Relaxed structures from a DFT study of these cases:
- an O vacancy with added NH near the interface of amorphous HfO2 on amorphous In2O3
- an O vacancy near the interface of amorphous HfO2 on amorphous In2O3

They can include metastable forms and reference structures, such as a clean host or a free molecule. Learned potentials proposed many of the starting structures, and made any amorphous part.

A periodic cell (HHf40In52NO157, charge +2), relaxed in r2SCAN:
251
Lattice="11 0 0 0 11 0 0 0 26.2338" pbc="T T T"
Hf 7.727 8.151 0.189
O 5.84 9.505 0.237
Hf 5.55 5.513 0.27
O 9.532 7.192 0.276
O 10.962 4.582 0.364
In 1.786 5.69 0.523
O 3.858 6.471 0.496
In 9.829 0.249 0.646
O 1.04 0.863 0.56
O 7.716 0.901 0.742
O 2.685 3.697 0.985
O 2.763 9.693 1.109
In 4.301 8.321 1.341
In 5.697 0.384 1.364
In 0.719 2.929 1.394
O 3.748 1.301 1.574
O 6.447 7.23 1.583
O 8.655 9.388 1.631
O 9.866 2.023 1.908
In 10.714 8.349 1.86
In 7.885 2.898 2.005
O 1.47 7.223 2.038
O 5.548 4.647 2.059
In 2.083 0.18 2.434
O 6.062 2.057 2.627
In 4.164 3.109 2.662
O 0.907 4.738 2.889
O 0.174 10.187 3.03
O 8.148 4.732 3.154
O 5.574 10.219 3.207
O 1.299 1.972 3.297
In 7.459 9.286 3.277
In 6.256 6.086 3.418
O 4.26 7.488 3.354
In 10.091 5.41 3.597
In 2.326 6.458 3.734
O 9.982 7.512 3.718
In 10.231 1.515 3.951
O 8.195 2.03 4.074
O 3.449 4.562 4.133
O 7.067 7.683 4.434
O 2.635 10.59 4.483
In 6.281 0.999 4.57
O 4.289 2.054 4.632
In 1.542 3.623 4.623
In 4.195 9.083 4.784
O 10.358 3.501 4.903
O 7.85 10.471 4.938
In 0.733 9.608 5.001
O 2.189 8.071 5.204
In 8.072 3.79 5.254
O 6.256 5.139 5.37
O 1.234 5.628 5.516
In 8.832 7.62 5.565
O 10.685 0.494 5.688
O 9.134 5.596 5.699
In 4.703 3.768 5.81
In 3.165 0.895 6.118
O 5.046 10.724 6.11
O 6.631 2.515 6.189
O 1.815 2.589 6.413
O 10.29 8.909 6.473
O 4.526 7.961 6.598
In 8.95 10.629 6.655
In 10.717 4.86 6.855
In 2.561 6.763 6.911
In 5.91 6.411 7.151
O 7.486 7.94 7.159
O 4.095 5.236 7.267
In 0.33 1.631 7.539
O 4.17 2.386 7.462
O 1.856 10.909 7.601
O 9.823 3.168 7.744
In 5.64 9.458 7.801
In 6.011 1.542 7.921
O 7.351 10.899 8.047
O 1.492 5.003 8.071
O 10.084 0.191 8.392
O 1.56 7.713 8.487
In 0.286 9.368 8.53
In 2.918 3.628 8.557
O 7.118 5.287 8.621
O 9.808 5.952 8.579
O 4.701 0.038 9.026
In 8.178 7.265 9.034
O 5.763 7.846 9.112
O 1.519 2.114 9.403
In 9.021 4.066 9.488
O 9.383 8.962 9.55
In 2.679 0.283 9.617
In 0.721 6.107 9.619
O 6.435 2.473 9.72
In 8.569 10.971 9.933
In 5.96 4.519 10.177
O 3.905 4.197 10.285
O 1.277 9.943 10.356
O 9.237 2.015 10.594
O 10.902 4.434 10.603
In 5.528 0.974 10.927
O 6.692 10.198 10.916
In 0.251 2.461 11.099
O 10.906 7.236 11.124
O 7.779 7.385 11.117
In 5.75 8.244 11.144
O 7.83 4.464 11.329
O 3.541 1.084 11.422
O 5.563 6.091 11.625
O 1.982 6.183 11.684
In 1.633 8.359 11.662
In 9.433 8.427 11.788
O 3.671 8.694 11.954
O 9.102 10.463 11.985
In 3.724 5.279 12.153
In 8.277 2.744 12.48
O 6.719 1.35 12.571
In 0.056 5.556 12.662
O 0.931 1.439 12.777
In 7.482 6.081 12.777
O 10.245 3.672 12.983
In 3.083 2.201 13.129
O 4.623 3.615 13.133
O 6.179 8.587 13.222
O 0.305 8.967 13.231
H 4.218 10.08 13.224
In 7.25 10.412 13.196
N 3.672 9.221 13.32
O 9.392 6.874 13.37
In 10.404 10.852 13.56
O 9.293 1.578 14.015
O 1.784 3.811 13.953
O 3.98 6.059 14.147
O 7.316 3.601 14.289
Hf 0.203 2.635 14.538
O 3.708 0.895 14.588
O 0.709 6.247 14.629
O 6.499 6.16 14.618
O 8.937 9.434 14.556
In 2.289 10.282 14.706
Hf 4.849 7.949 14.778
Hf 5.452 4.263 14.897
Hf 10.475 7.905 15.072
O 6.97 0.314 15.156
O 0.606 0.486 15.167
Hf 2.433 5.495 15.459
Hf 8.027 2.155 15.638
O 1.299 8.68 15.61
O 9.787 3.527 15.708
O 3.619 3.85 15.89
O 6.461 8.46 15.867
O 3.997 9.637 15.923
Hf 4.992 0.563 16.192
O 9.214 6.411 16.205
O 5.953 2.546 16.256
O 3.449 7.112 16.307
O 1.033 2.46 16.52
Hf 8.151 9.984 16.479
O 9.242 0.736 16.565
Hf 7.249 6.771 16.582
O 5.808 5.271 16.776
O 10.04 9.096 16.807
Hf 9.464 4.648 17.3
O 1.794 5.048 17.328
Hf 2.337 8.457 17.346
Hf 0.214 0.805 17.365
O 8.118 3.136 17.509
O 6.31 10.662 17.474
O 3.72 1.096 17.602
Hf 2.641 3.128 17.638
O 1.542 10.354 17.803
O 7.898 8.282 17.851
Hf 6.338 3.897 18.074
O 0.742 7.441 18.093
O 7.751 5.532 18.303
O 4.472 3.378 18.546
O 10.695 4.413 18.776
Hf 9.995 8.564 18.82
O 8.566 10.332 18.761
O 1.568 1.656 18.898
O 10.154 1.539 19.011
O 3.225 9.012 19.136
Hf 6.637 9.627 19.125
O 5.876 7.792 19.348
Hf 2.983 0.11 19.352
Hf 1.271 5.805 19.361
O 2.194 3.872 19.615
O 3.203 6.255 19.551
O 9.126 7.154 19.914
O 5.007 10.649 19.914
Hf 0.298 2.896 20.127
O 6.172 4.439 20.108
Hf 7.193 6.38 20.241
O 10.552 9.882 20.235
Hf 9.004 0.566 20.39
Hf 4.139 3.627 20.521
Hf 4.074 7.658 20.498
O 7.246 1.772 20.554
O 0.557 7.408 20.606
O 3.723 1.659 20.75
O 7.258 10.216 21.023
O 0.342 4.885 21.163
O 1.977 10.72 21.179
O 9.63 2.45 21.321
O 8.48 5.098 21.295
Hf 5.674 0.74 21.523
O 5.514 6.641 21.51
Hf 0.892 9.074 21.716
Hf 7.493 3.453 21.821
Hf 9.958 6.496 21.83
O 1.146 2.434 21.967
O 3.247 4.696 21.964
O 7.835 7.566 21.975
O 2.83 8.04 22.034
O 5.414 2.809 22.145
O 9.366 0.095 22.348
O 10.05 8.497 22.619
O 4.289 10.904 22.711
Hf 2.512 1.035 22.803
Hf 8.088 9.535 22.861
Hf 1.367 4.417 23.003
O 6.498 4.759 23.181
O 0.693 6.437 23.18
Hf 10.264 1.744 23.276
Hf 6.53 6.785 23.377
O 6.818 0.306 23.48
O 8.26 2.77 23.513
Hf 4.483 4.373 23.6
O 6.191 8.816 23.62
O 0.85 0.565 23.808
O 3.016 2.806 23.792
O 1.193 9.018 23.8
O 9.244 6.266 23.884
O 10.8 3.619 23.972
O 4.614 6.404 24
Hf 2.659 7.294 24.002
O 2.528 5.213 24.492
Hf 5.054 10.292 24.52
Hf 10.493 7.864 24.672
O 8.603 8.999 24.772
O 3.162 0.42 24.852
O 3.55 8.9 24.922
O 9.376 1.088 25.01
Hf 7.45 1.748 25.083
In 9.401 4.686 25.25
O 6.939 6.539 25.406
O 5.495 1.132 25.546
O 4.978 3.871 25.505
Hf 1.788 10.092 25.53
O 1.29 7.367 25.582
In 3.527 2.248 25.857
O 7.842 3.586 26.162
O 10.886 9.512 26.213

A periodic cell (HHf40In52NO157, charge +1, net moment 1 μB), relaxed in r2SCAN:
251
Lattice="11 0 0 0 11 0 0 0 26.2338" pbc="T T T"
O 10.885 9.498 0.011
Hf 7.721 8.148 0.21
Hf 5.573 5.492 0.321
O 9.526 7.156 0.263
O 5.841 9.474 0.251
O 10.987 4.587 0.417
O 3.888 6.465 0.526
In 9.836 0.24 0.621
O 1.071 0.838 0.564
In 1.805 5.71 0.583
O 7.732 0.881 0.739
O 2.722 3.691 0.99
O 2.796 9.679 1.111
In 5.73 0.351 1.382
In 0.768 2.916 1.407
In 4.324 8.302 1.415
O 3.784 1.28 1.585
O 6.509 7.198 1.646
O 8.669 9.351 1.661
O 9.913 1.993 1.875
In 10.722 8.337 1.898
In 7.932 2.859 2.034
O 5.575 4.615 2.096
O 1.506 7.259 2.087
In 2.129 0.155 2.443
O 6.098 2.026 2.633
In 4.186 3.076 2.691
O 1.017 4.763 2.897
O 8.233 4.69 3.096
O 0.201 10.193 3.075
O 5.627 10.158 3.207
O 1.379 1.957 3.285
In 7.487 9.163 3.321
O 4.26 7.487 3.39
In 6.468 5.946 3.45
In 10.151 5.339 3.604
O 9.996 7.454 3.723
In 2.359 6.44 3.79
In 10.3 1.41 3.896
O 8.259 1.95 4.066
O 3.499 4.512 4.176
In 6.343 0.933 4.542
O 7.135 7.575 4.511
O 2.694 10.547 4.478
O 4.343 1.994 4.633
O 10.424 3.414 4.745
In 1.57 3.605 4.659
In 4.242 9.035 4.838
O 7.89 10.398 4.941
In 0.81 9.594 5.044
O 2.241 8.04 5.291
In 8.291 3.588 5.435
O 6.399 5.008 5.406
O 1.271 5.585 5.571
In 8.944 7.519 5.634
O 10.719 0.462 5.686
O 9.23 5.49 5.679
In 4.793 3.704 5.806
In 3.207 0.865 6.102
O 5.118 10.68 6.136
O 6.697 2.389 6.179
O 1.838 2.558 6.443
O 10.368 8.875 6.467
O 4.622 7.895 6.625
In 8.997 10.552 6.649
In 10.756 4.922 7.01
In 2.616 6.714 6.998
In 6.018 6.319 7.119
O 7.581 7.872 7.193
O 4.177 5.176 7.252
O 9.647 3.081 7.416
In 0.331 1.567 7.522
O 4.222 2.313 7.451
O 1.894 10.868 7.542
In 6.022 1.34 7.818
In 5.753 9.306 7.833
O 1.563 5.004 8.14
O 7.422 10.748 8.08
O 10.107 6.463 8.308
O 10.138 0.064 8.387
In 2.958 3.579 8.509
In 0.326 9.193 8.54
O 7.284 5.139 8.582
O 1.725 7.671 8.621
O 4.732 10.916 8.959
In 8.281 7.124 9.072
O 5.912 7.621 9.097
In 8.693 3.464 9.312
O 1.521 2.125 9.355
In 2.676 0.292 9.516
O 6.628 2.374 9.551
In 0.695 6.026 9.733
O 9.526 8.824 9.72
O 10.445 4.319 9.98
In 8.667 10.791 9.999
In 6.018 4.476 10.142
O 4.033 4.098 10.196
O 1.284 9.998 10.341
O 9.315 1.788 10.613
In 5.61 0.808 10.777
O 6.69 9.993 10.854
In 0.361 2.836 11.088
In 5.815 7.992 11.13
O 7.876 7.217 11.191
O 3.629 0.95 11.297
O 7.79 4.248 11.285
O 0.38 7.161 11.444
O 3.543 7.472 11.361
O 1.644 4.79 11.51
O 5.663 5.885 11.724
In 1.756 8.721 11.849
In 9.579 8.238 11.851
In 3.633 5.27 11.987
O 8.974 10.282 12.096
H 3.705 7.735 12.292
In 8.281 2.581 12.395
O 6.663 1.254 12.481
O 1.066 1.684 12.764
O 10.214 3.665 12.844
In 7.601 5.762 12.816
In 3.132 2.088 12.952
In 0.186 5.508 12.961
O 4.442 3.627 13.143
O 5.673 8.742 13.154
In 7.073 10.313 13.192
O 0.101 8.985 13.331
O 9.419 6.736 13.429
N 3.039 8.93 13.536
In 10.179 10.805 13.701
O 9.237 1.614 14.013
O 3.91 6.048 14.138
O 7.23 3.645 14.178
O 1.516 4.062 14.255
O 3.705 0.987 14.601
Hf 0.163 2.657 14.55
O 6.503 6.194 14.581
O 8.754 9.37 14.66
Hf 5.344 4.341 14.837
O 0.739 6.471 14.766
Hf 4.625 8.005 14.822
In 2.276 10.439 14.808
O 6.89 0.371 15.136
O 0.517 0.548 15.138
Hf 10.444 7.995 15.177
Hf 2.385 5.517 15.531
Hf 7.943 2.249 15.604
O 9.7 3.625 15.65
O 1.215 8.845 15.71
O 3.574 3.879 15.935
O 6.289 8.512 15.85
O 3.897 9.737 16.099
Hf 4.937 0.624 16.215
O 5.904 2.628 16.232
O 9.185 6.508 16.25
O 3.375 7.18 16.349
Hf 7.168 6.848 16.508
Hf 8.056 10.076 16.512
O 9.145 0.831 16.552
O 0.928 2.457 16.574
O 5.72 5.358 16.734
O 10.02 9.314 16.881
Hf 9.408 4.718 17.289
Hf 0.104 0.81 17.404
O 1.724 5.07 17.383
Hf 2.292 8.55 17.384
O 8.049 3.221 17.477
O 6.269 10.755 17.506
O 3.66 1.18 17.628
Hf 2.572 3.14 17.662
O 7.831 8.365 17.8
O 1.505 10.43 17.874
Hf 6.258 3.984 18.028
O 0.673 7.5 18.11
O 7.67 5.609 18.265
O 4.409 3.45 18.555
O 10.613 4.46 18.794
Hf 9.944 8.627 18.834
O 8.5 10.387 18.803
O 1.496 1.693 18.948
O 10.079 1.584 19.028
Hf 6.58 9.681 19.146
O 3.167 9.061 19.2
Hf 2.927 0.166 19.383
Hf 1.214 5.843 19.371
O 5.833 7.844 19.365
O 2.139 3.908 19.642
O 3.15 6.291 19.567
O 9.066 7.204 19.908
O 4.966 10.716 19.922
Hf 0.243 2.944 20.143
O 6.138 4.474 20.092
Hf 7.151 6.411 20.228
O 10.512 9.922 20.253
Hf 8.952 0.605 20.423
Hf 4.098 3.672 20.531
Hf 4.031 7.685 20.515
O 7.21 1.801 20.585
O 0.507 7.441 20.632
O 3.674 1.707 20.779
O 7.206 10.241 21.054
O 0.296 4.922 21.184
O 1.935 10.759 21.21
O 9.589 2.49 21.341
O 8.44 5.135 21.288
Hf 5.635 0.779 21.546
O 5.486 6.667 21.512
Hf 0.86 9.105 21.737
Hf 7.458 3.49 21.831
Hf 9.91 6.534 21.841
O 1.099 2.475 21.994
O 3.207 4.728 21.981
O 7.809 7.594 21.992
O 2.788 8.068 22.048
O 5.38 2.849 22.151
O 9.334 0.127 22.371
O 10.022 8.528 22.638
O 4.261 10.926 22.728
Hf 2.48 1.067 22.826
Hf 8.061 9.561 22.886
Hf 1.328 4.449 23.025
O 6.469 4.786 23.191
O 0.659 6.464 23.206
Hf 10.24 1.787 23.287
Hf 6.501 6.805 23.385
O 6.791 0.326 23.502
O 8.219 2.778 23.512
Hf 4.45 4.402 23.617
O 6.174 8.836 23.635
O 0.82 0.596 23.82
O 3.002 2.825 23.814
O 1.166 9.038 23.823
O 9.216 6.283 23.892
O 10.763 3.658 24.007
O 4.577 6.437 23.978
Hf 2.636 7.311 24.013
O 2.509 5.23 24.508
Hf 5.038 10.304 24.533
Hf 10.483 7.873 24.686
O 8.594 9.019 24.799
O 3.147 0.433 24.864
O 3.537 8.915 24.913
O 9.365 1.117 25.015
Hf 7.441 1.775 25.1
In 9.409 4.754 25.328
O 6.903 6.557 25.422
O 4.992 3.884 25.508
O 5.495 1.13 25.574
O 1.287 7.373 25.609
Hf 1.794 10.091 25.559
In 3.55 2.247 25.873
O 7.849 3.6 26.186

A periodic cell (HHf40In52NO157, charge +3, net moment 1 μB), relaxed in r2SCAN:
251
Lattice="11 0 0 0 11 0 0 0 26.2338" pbc="T T T"
Hf 7.739 8.137 0.199
Hf 5.598 5.469 0.29
O 9.543 7.171 0.275
O 5.842 9.477 0.26
O 10.97 4.585 0.391
In 1.809 5.681 0.525
O 3.9 6.425 0.514
In 9.835 0.237 0.642
O 1.059 0.848 0.56
O 7.727 0.894 0.748
O 2.711 3.679 0.985
O 2.777 9.679 1.105
In 4.298 8.289 1.327
In 5.725 0.352 1.383
In 0.748 2.913 1.373
O 3.784 1.282 1.583
O 6.514 7.195 1.611
O 8.673 9.383 1.638
O 9.896 2.014 1.895
In 10.741 8.344 1.856
In 7.911 2.873 2.005
O 1.507 7.231 2.041
O 5.599 4.61 2.078
In 2.119 0.168 2.423
O 6.1 2.028 2.641
In 4.203 3.086 2.659
O 0.956 4.75 2.88
O 0.208 10.191 3.041
O 8.188 4.695 3.156
O 1.349 1.966 3.284
O 4.304 7.471 3.347
In 7.501 9.225 3.294
O 5.631 10.201 3.255
In 6.324 6.045 3.429
In 10.12 5.407 3.554
In 2.381 6.447 3.721
O 9.976 7.51 3.698
In 10.291 1.489 3.924
O 8.253 1.983 4.077
O 3.507 4.532 4.13
O 7.081 7.649 4.484
O 2.711 10.572 4.469
In 6.352 0.968 4.568
O 4.365 2.019 4.633
In 1.586 3.625 4.597
In 4.265 9.054 4.788
O 10.414 3.486 4.881
In 0.8 9.602 4.987
O 7.881 10.415 4.975
O 2.256 8.067 5.204
In 8.155 3.739 5.264
O 6.326 5.081 5.383
O 1.301 5.625 5.506
In 8.876 7.608 5.591
O 10.746 0.503 5.681
O 9.177 5.585 5.652
In 4.768 3.719 5.806
In 3.236 0.892 6.074
O 6.71 2.458 6.21
O 5.135 10.714 6.189
O 1.907 2.617 6.396
O 10.347 8.911 6.449
O 4.597 7.924 6.617
In 9.012 10.625 6.644
In 10.761 4.89 6.811
In 2.621 6.742 6.894
In 5.982 6.356 7.133
O 4.133 5.204 7.222
O 7.527 7.95 7.187
In 0.39 1.691 7.483
O 4.23 2.317 7.49
O 1.936 10.909 7.527
O 9.834 3.178 7.66
In 5.75 9.391 7.793
In 6.083 1.47 7.926
O 1.489 5.011 8.092
O 7.491 10.848 8.209
O 10.236 0.169 8.323
O 1.579 7.703 8.418
In 0.416 9.376 8.446
In 2.984 3.674 8.496
O 9.774 6.054 8.474
O 7.153 5.253 8.633
In 8.125 7.309 9.126
O 4.797 10.968 9.128
O 5.901 7.845 9.173
O 1.601 2.157 9.361
In 9.022 4.068 9.396
In 2.747 0.36 9.461
In 0.605 6.185 9.533
O 9.605 8.877 9.619
O 6.513 2.35 9.741
In 8.911 0.057 9.917
O 4.033 4.184 10.177
In 6.042 4.41 10.203
O 1.399 10.029 10.296
O 10.707 4.571 10.543
O 9.455 2.021 10.578
In 5.616 0.832 10.954
In 0.473 2.727 11.14
O 3.335 7.245 11.139
O 7.81 7.44 11.239
In 5.397 7.977 11.197
O 7.902 4.411 11.273
O 0.411 7.076 11.376
O 3.544 1.018 11.531
O 6.159 9.888 11.631
O 5.684 5.928 11.738
In 1.863 8.561 11.663
In 9.645 8.291 11.753
O 9.071 10.373 11.9
O 1.906 4.198 12.009
In 3.663 5.324 11.995
H 3.435 0.207 12.068
In 8.391 2.729 12.417
O 6.857 1.366 12.458
O 0.944 1.462 12.828
In 0.158 5.408 12.763
In 7.594 5.944 12.779
O 10.262 3.589 13.023
O 3.259 9.542 13.032
O 4.589 3.625 13.131
In 2.886 2.492 13.249
O 0.276 9.007 13.167
In 7.345 10.488 13.245
N 4.31 8.708 13.266
O 9.473 6.806 13.363
In 10.446 10.903 13.423
O 9.195 1.502 14.016
O 7.291 3.689 14.238
O 3.885 5.98 14.225
O 1.586 3.761 14.503
O 6.452 6.279 14.539
O 8.878 9.452 14.511
O 3.633 1.02 14.605
O 0.773 6.339 14.592
Hf 0.071 2.534 14.699
Hf 5.382 4.322 14.832
In 2.294 10.418 14.861
Hf 10.506 7.949 15.031
O 6.885 0.348 15.13
Hf 4.701 7.772 15.115
O 0.494 0.444 15.21
Hf 2.35 5.418 15.549
Hf 7.935 2.218 15.619
O 1.326 8.704 15.582
O 9.666 3.545 15.722
O 6.481 8.512 15.708
O 3.637 3.852 15.983
O 3.945 9.628 15.974
Hf 4.947 0.614 16.18
O 5.905 2.584 16.218
O 9.265 6.426 16.192
Hf 7.313 6.811 16.497
O 3.38 7.067 16.492
Hf 8.101 10.026 16.453
O 9.136 0.796 16.577
O 0.863 2.376 16.692
O 5.786 5.396 16.709
O 10.03 9.18 16.786
Hf 9.417 4.652 17.35
O 1.683 4.985 17.387
Hf 2.232 8.469 17.422
O 6.265 10.676 17.45
Hf 0.075 0.723 17.46
O 8.02 3.178 17.521
O 3.656 1.104 17.602
Hf 2.576 3.062 17.682
O 7.842 8.319 17.775
O 1.519 10.35 17.821
Hf 6.247 3.985 18.021
O 0.661 7.425 18.105
O 7.719 5.591 18.254
O 4.427 3.375 18.556
O 10.612 4.406 18.847
Hf 9.935 8.576 18.804
O 8.533 10.335 18.766
O 1.511 1.595 18.996
O 10.073 1.556 19.051
Hf 6.594 9.651 19.12
O 3.181 9.002 19.174
Hf 2.947 0.105 19.393
Hf 1.228 5.771 19.398
O 5.852 7.818 19.357
O 2.153 3.838 19.638
O 3.163 6.229 19.56
O 9.076 7.182 19.903
O 4.987 10.677 19.904
O 6.146 4.46 20.068
Hf 0.258 2.878 20.168
Hf 7.164 6.387 20.238
O 10.548 9.87 20.202
Hf 8.949 0.567 20.426
Hf 4.12 3.627 20.533
Hf 4.046 7.63 20.504
O 7.226 1.769 20.586
O 0.53 7.374 20.628
O 3.698 1.657 20.777
O 7.231 10.211 21.028
O 0.324 4.865 21.2
O 1.96 10.705 21.211
O 8.458 5.099 21.275
O 9.597 2.444 21.36
Hf 5.648 0.745 21.536
O 5.497 6.631 21.507
Hf 0.873 9.055 21.715
Hf 7.484 3.454 21.835
Hf 9.93 6.489 21.842
O 1.113 2.417 22.006
O 3.222 4.689 21.975
O 7.817 7.557 21.985
O 2.806 8.025 22.032
O 5.399 2.822 22.14
O 9.362 0.076 22.359
O 10.036 8.486 22.616
O 4.279 10.889 22.721
Hf 2.496 1.024 22.827
Hf 8.073 9.524 22.873
Hf 1.35 4.404 23.032
O 6.486 4.759 23.185
O 0.671 6.425 23.208
Hf 10.256 1.736 23.298
Hf 6.513 6.78 23.384
O 6.807 0.305 23.489
O 8.243 2.772 23.528
Hf 4.469 4.372 23.608
O 6.186 8.812 23.631
O 0.841 0.553 23.842
O 3.01 2.798 23.805
O 1.183 9.008 23.798
O 9.229 6.253 23.886
O 10.789 3.604 24.01
O 4.594 6.404 23.98
Hf 2.65 7.287 24.001
O 2.522 5.206 24.511
Hf 5.05 10.283 24.529
Hf 10.494 7.847 24.673
O 8.608 8.989 24.777
O 3.165 0.408 24.859
O 3.549 8.886 24.924
O 9.362 1.08 25.019
Hf 7.44 1.747 25.092
In 9.404 4.693 25.278
O 6.931 6.541 25.408
O 4.995 3.853 25.502
Hf 1.786 10.078 25.529
O 5.499 1.11 25.566
O 1.299 7.368 25.595
In 3.546 2.23 25.863
O 7.83 3.598 26.178
O 10.889 9.501 26.221

A periodic cell (HHf40In52NO157, charge +4), relaxed in r2SCAN:
251
Lattice="11 0 0 0 11 0 0 0 26.2338" pbc="T T T"
Hf 7.734 8.093 0.22
Hf 5.791 5.324 0.296
O 9.563 7.148 0.264
O 5.811 9.383 0.326
O 10.981 4.562 0.419
In 1.878 5.598 0.433
O 4.032 6.251 0.434
In 9.799 0.213 0.648
O 1.033 0.835 0.563
O 7.703 0.891 0.75
O 2.718 3.622 0.985
In 4.092 8.177 1.115
O 2.709 9.69 1.083
In 5.716 0.271 1.426
In 0.745 2.879 1.377
O 6.717 6.941 1.545
O 3.789 1.238 1.603
O 8.67 9.364 1.66
In 10.826 8.281 1.811
O 9.894 1.977 1.919
O 1.659 7.195 1.938
In 7.899 2.817 2.028
O 5.646 4.489 2.101
In 2.115 0.158 2.43
O 6.113 1.937 2.684
In 4.221 3.03 2.688
O 1.005 4.726 2.902
O 0.261 10.121 3.047
O 8.233 4.627 3.168
O 4.357 7.403 3.182
O 1.356 1.941 3.298
In 6.36 6.017 3.375
In 7.554 9.271 3.356
O 5.66 10.197 3.374
In 10.155 5.341 3.554
In 2.416 6.36 3.657
O 10.145 7.448 3.679
In 10.315 1.468 3.956
O 8.28 1.918 4.111
O 3.517 4.517 4.153
O 7.207 7.595 4.437
O 2.773 10.545 4.514
In 6.375 0.995 4.648
In 1.608 3.587 4.628
In 4.253 8.973 4.592
O 4.364 2.034 4.66
O 10.432 3.455 4.896
In 0.874 9.55 4.978
O 2.326 7.968 5.139
O 7.871 10.371 5.104
In 8.175 3.729 5.244
O 6.32 5.095 5.296
O 1.276 5.574 5.54
In 9.024 7.596 5.528
O 10.835 0.473 5.701
O 9.197 5.564 5.667
In 4.789 3.755 5.83
In 3.297 0.901 6.128
O 6.737 2.553 6.223
O 5.279 0.026 6.407
O 1.94 2.595 6.43
O 4.774 8.094 6.44
O 10.47 8.881 6.458
In 9.133 10.6 6.679
In 10.76 4.834 6.851
In 6.053 6.482 6.872
In 2.584 6.681 6.872
O 7.689 8.066 7.106
O 4.192 5.328 7.253
In 0.473 1.646 7.543
O 4.295 2.451 7.488
In 6.046 9.471 7.527
O 2.062 10.919 7.624
O 9.906 3.105 7.704
In 6.14 1.552 7.984
O 1.538 4.981 8.149
O 7.595 10.927 8.222
O 10.319 0.131 8.391
O 7.118 5.571 8.447
O 1.615 7.655 8.425
In 3.013 3.652 8.542
O 9.782 5.972 8.501
In 0.542 9.383 8.501
In 8.214 7.363 9.045
O 6.014 8.16 9.092
O 1.654 2.154 9.42
O 4.917 0.526 9.497
O 6.912 2.759 9.522
In 9.031 3.858 9.458
In 2.855 0.378 9.588
In 0.587 6.157 9.554
O 9.693 8.847 9.642
In 8.899 0.075 9.939
In 6.147 4.695 9.978
O 4.272 3.809 10.265
O 1.518 9.995 10.336
O 10.721 4.521 10.569
O 9.511 1.972 10.66
In 5.432 7.91 10.991
In 5.272 1.972 11.055
In 0.512 2.692 11.184
O 3.422 7.252 11.226
O 7.731 7.534 11.197
O 7.915 4.483 11.289
O 0.474 7.059 11.402
O 5.678 5.916 11.636
O 3.397 1.159 11.721
In 9.656 8.272 11.736
In 1.914 8.555 11.759
O 8.898 10.301 11.903
O 1.955 4.196 12.01
In 3.712 5.277 12.03
O 6.867 1.254 12.08
H 3.518 0.322 12.22
In 8.343 2.747 12.425
O 5.501 9.415 12.511
In 7.585 6.005 12.747
In 0.148 5.388 12.768
O 0.845 1.456 12.897
O 10.207 3.596 13.046
O 3.255 9.681 13.031
O 4.645 3.488 13.053
O 0.222 9.026 13.152
In 7.231 10.556 13.242
O 9.459 6.816 13.324
In 2.812 2.526 13.398
N 4.458 9.041 13.399
In 10.335 10.883 13.437
O 9.077 1.476 13.996
O 7.21 3.577 14.21
O 3.886 5.914 14.169
O 1.474 3.786 14.503
O 6.432 6.25 14.489
O 8.82 9.447 14.516
O 0.755 6.353 14.583
O 3.579 1.042 14.691
Hf 10.982 2.515 14.706
Hf 5.359 4.29 14.83
In 2.229 10.453 14.857
Hf 4.676 7.804 15.032
Hf 10.476 7.953 15.039
O 6.796 0.36 15.107
O 0.403 0.429 15.226
Hf 2.326 5.424 15.54
O 1.293 8.718 15.544
Hf 7.869 2.196 15.663
O 9.572 3.53 15.718
O 6.411 8.485 15.702
O 3.586 3.812 15.894
O 3.834 9.63 16.073
Hf 4.888 0.573 16.228
O 9.221 6.412 16.165
O 5.859 2.573 16.26
O 3.358 7.066 16.407
Hf 8.077 10.001 16.448
Hf 7.274 6.803 16.489
O 9.08 0.779 16.574
O 0.81 2.372 16.682
O 5.765 5.36 16.662
O 10.004 9.172 16.784
Hf 9.364 4.646 17.348
O 1.689 4.973 17.37
Hf 2.247 8.499 17.376
Hf 0.026 0.715 17.469
O 6.259 10.665 17.45
O 3.627 1.113 17.646
O 7.982 3.161 17.558
Hf 2.523 3.042 17.687
O 7.818 8.311 17.742
O 1.463 10.344 17.828
Hf 6.209 3.978 18.023
O 0.662 7.417 18.05
O 7.672 5.593 18.238
O 4.369 3.42 18.529
O 10.591 4.411 18.815
Hf 9.957 8.564 18.816
O 8.525 10.312 18.774
O 1.467 1.596 18.987
O 10.026 1.565 19.051
O 3.153 9.011 19.149
Hf 6.586 9.639 19.126
O 5.829 7.811 19.316
Hf 2.911 0.101 19.405
Hf 1.205 5.778 19.362
O 3.135 6.233 19.532
O 2.113 3.833 19.629
O 9.026 7.201 19.891
O 4.964 10.655 19.909
O 6.115 4.444 20.064
Hf 0.215 2.886 20.165
Hf 7.134 6.379 20.233
O 10.537 9.886 20.205
Hf 8.925 0.557 20.436
Hf 4.091 3.622 20.521
Hf 4.018 7.641 20.465
O 7.201 1.76 20.595
O 0.47 7.395 20.56
O 3.677 1.65 20.765
O 7.213 10.205 21.038
O 0.287 4.866 21.177
O 8.439 5.089 21.248
O 1.93 10.712 21.217
O 9.566 2.443 21.373
Hf 5.625 0.738 21.535
O 5.464 6.643 21.453
Hf 0.848 9.051 21.7
Hf 7.456 3.456 21.837
Hf 9.904 6.484 21.826
O 1.083 2.416 21.997
O 3.19 4.673 21.955
O 7.794 7.536 21.997
O 2.775 8.052 21.988
O 5.371 2.816 22.136
O 9.341 0.075 22.375
O 10.016 8.478 22.602
O 4.258 10.884 22.731
Hf 2.471 1.028 22.827
Hf 8.064 9.513 22.884
Hf 1.326 4.396 23.004
O 6.447 4.781 23.148
O 0.711 6.447 23.128
Hf 10.224 1.746 23.311
Hf 6.419 6.807 23.352
O 6.787 0.321 23.513
O 8.209 2.793 23.549
Hf 4.441 4.363 23.597
O 6.157 8.836 23.614
O 2.99 2.789 23.797
O 1.166 9.022 23.788
O 0.817 0.57 23.864
O 9.306 6.225 23.884
O 4.508 6.42 23.864
Hf 2.606 7.285 23.949
O 10.777 3.611 24.014
O 2.497 5.187 24.496
Hf 5.024 10.275 24.533
Hf 10.48 7.837 24.66
O 8.599 8.969 24.777
O 3.151 0.405 24.851
O 9.329 1.109 25.04
O 3.523 8.854 24.969
Hf 7.396 1.745 25.091
In 9.411 4.698 25.312
O 6.919 6.553 25.326
O 5.038 3.777 25.448
Hf 1.733 10.118 25.506
O 5.485 1.043 25.611
O 1.279 7.32 25.567
In 3.566 2.206 25.866
O 7.758 3.675 26.218
O 10.867 9.488 26.22
